Relaxed point defects in BaTe4 (P21/c)

Each is one defect in a periodic cell, named by the atoms that it adds and removes. Nearby atoms may have rearranged, and its site needn't be the most stable one. Unless it was free, the lattice is the bulk crystal's, which may come from another functional.

One interstitial H atom (Ba4HTe16, net moment 0.5 μB), relaxed in r2SCAN with the lattice free:
21
Lattice="0.1094 -6.9587 -0.0737 -8.04 -6.8426 -0.7863 0.0947 -14.0539 -13.3491" pbc="T T T"
Te -1.339 -20.014 -13.182
Ba -1.743 -16.5 -12.314
Te -4.062 -19.182 -12.131
Te -5.273 -22.237 -11.69
Te -6.704 -17.826 -11.435
Te -0.78 -14.456 -9.458
H -0.282 -16.074 -9.384
Te -2.683 -18.479 -9.274
Te -3.552 -15.276 -8.678
Ba -5.936 -19.681 -8.434
Te -6.275 -16.236 -7.622
Te -1.47 -11.333 -6.658
Ba -1.829 -7.931 -5.51
Te -4.002 -12.114 -5.446
Te -5.27 -16.019 -4.994
Te -6.748 -13.577 -4.666
Te -1.031 -10.053 -2.715
Te -2.489 -5.608 -2.447
Te -3.713 -8.691 -1.993
Ba -6.014 -11.37 -1.877
Te -6.389 -7.841 -0.953
